Relaxed structures from a DFT study of the aqueous cleavage of the Si-O bond of Si(OH)F2-OSiH3 (a cluster model of SiO2) by water (helped by NH4⁺); 3 further explicit waters

They can include metastable forms and fragments. Learned potentials proposed many of the starting structures.

The reactants' complex (2 F, 16 H, 1 N, 6 O and 2 Si atoms, charge +1, singlet), relaxed in B3LYP-D4 in a continuum of water:
27
pbc="F F F"
O 1.538 -0.145 -0.518
Si 2.028 0.092 0.987
F 1.206 -0.833 2.003
F 3.544 -0.38 1.18
O 1.922 1.616 1.429
Si 1.306 3.154 1.433
O -1.905 0.545 1.031
N -1.307 -2.184 1.071
O 0.292 -2.272 -1.302
O -1.506 -0.987 -2.836
O -0.738 1.24 -1.375
H 1.142 -1.024 -0.834
H -0.051 3.119 2.023
H 1.251 3.654 0.042
H 2.209 3.991 2.252
H -1.517 1.074 1.744
H -1.535 -1.158 1.111
H -0.796 -2.459 1.916
H -1.51 0.899 0.199
H -0.716 -2.366 0.233
H -2.171 -2.733 1.009
H 0.759 -3.013 -1.717
H -0.348 -1.913 -1.977
H -1.307 -0.893 -3.78
H -1.31 -0.105 -2.441
H -0.654 2.15 -1.696
H 0.173 0.932 -1.186

The products' complex (2 F, 16 H, 1 N, 6 O and 2 Si atoms, charge +1, singlet), relaxed in B3LYP-D4 in a continuum of water:
27
pbc="F F F"
O -0.152 1.758 -1.422
Si -1.744 1.962 -1.329
F -2.308 2.778 -2.584
F -1.978 2.943 -0.084
O -1.621 -1.166 0.425
Si -1.605 -1.044 2.083
O 2.336 -1.117 1.188
N 1.455 1.589 0.95
O 0.623 -2.007 -0.729
O -2.634 0.633 -1.211
O 0.896 -0.188 -2.739
H 0.244 1.007 -1.988
H -0.676 0.026 2.526
H -2.987 -0.705 2.487
H -1.184 -2.331 2.69
H -0.801 -1.52 -0.026
H 3.289 -1.252 1.055
H 2.149 -1.489 2.066
H 1.81 0.612 1.047
H 2.244 2.243 0.914
H 0.867 1.815 1.76
H 1.315 -1.785 -0.056
H 0.695 -2.961 -0.888
H -2.309 -0.092 -0.601
H 0.888 1.676 0.081
H 0.808 -0.937 -2.098
H 0.381 -0.449 -3.518

An intermediate (2 F, 16 H, 1 N, 6 O and 2 Si atoms, charge +1, singlet), relaxed in B3LYP-D4 in a continuum of water:
27
pbc="F F F"
O -0.345 1.134 1.207
Si -1.751 0.41 0.684
F -2.704 1.248 -0.342
F -2.644 0.973 2.008
O -2.057 -1.172 1.015
Si -2.786 -2.025 2.227
O 1.011 -2.018 -0.472
N 3.041 -0.095 -1.109
O 1.664 2.21 -0.299
O -0.861 -0.17 -0.83
O 0.166 1.563 -2.471
H -0.429 1.59 2.059
H -4.236 -1.72 2.288
H -2.159 -1.72 3.535
H -2.599 -3.461 1.914
H 1.033 -2.358 0.438
H 0.909 -2.803 -1.036
H 3.201 -0.056 -2.122
H 2.632 0.812 -0.782
H 3.935 -0.268 -0.637
H 2.375 -0.865 -0.893
H 0.967 1.886 0.322
H 2.023 3.026 0.081
H -0.496 0.511 -1.489
H -0.173 -0.886 -0.698
H 0.748 2.023 -1.82
H -0.467 2.231 -2.777

An intermediate (2 F, 16 H, 1 N, 6 O and 2 Si atoms, charge +1, singlet), relaxed in B3LYP-D4 in a continuum of water:
27
pbc="F F F"
O 2.303 -1.059 2.346
Si 1.145 -1.079 1.151
F 0.871 -2.768 1.375
F 1.435 0.589 0.888
O -0.458 -0.734 1.504
Si -1.721 -1.698 1.977
O 1.527 -1.354 -0.475
N -1.272 1.719 0.306
O 1.755 2.372 -1.122
O -1.663 0.541 -2.3
O 0.941 0.282 -2.348
H 2.444 -1.919 2.767
H -1.429 -2.373 3.262
H -2.053 -2.703 0.94
H -2.877 -0.786 2.152
H 2.66 2.662 -1.321
H -0.917 0.909 0.856
H -1.502 1.388 -0.653
H -2.11 2.109 0.75
H 1.472 -2.283 -0.744
H -0.548 2.444 0.251
H -0.068 0.352 -2.385
H 1.811 1.883 -0.274
H -2.05 1.04 -3.039
H -2.154 -0.297 -2.268
H 1.287 1.175 -1.973
H 1.172 -0.412 -1.623

An intermediate (2 F, 16 H, 1 N, 6 O and 2 Si atoms, charge +1, singlet), relaxed in B3LYP-D4 in a continuum of water:
27
pbc="F F F"
O 0.267 0.75 -1.406
Si -1.215 0.771 -0.664
F -1.113 2.412 -0.413
F -2.549 0.917 -1.59
O -1.388 -1.104 -0.997
Si -2.532 -1.905 -1.955
O 2.185 -0.887 1.163
N 2.059 2.448 -0.009
O 0.315 -2.484 0.147
O -1.388 0.481 0.959
O 0.907 1.279 2.302
H 0.581 -0.094 -1.764
H -2.173 -3.336 -1.861
H -3.884 -1.666 -1.41
H -2.425 -1.424 -3.347
H -0.655 -1.717 -0.495
H 2.792 -1.333 1.773
H 1.788 -0.147 1.68
H 1.737 2.189 0.947
H 3.065 2.27 -0.1
H 1.874 3.441 -0.186
H 1.014 -1.898 0.564
H -0.083 -2.985 0.876
H -1.553 -0.436 1.225
H 1.528 1.862 -0.687
H 0.854 1.522 3.239
H -0.009 1.075 2.01
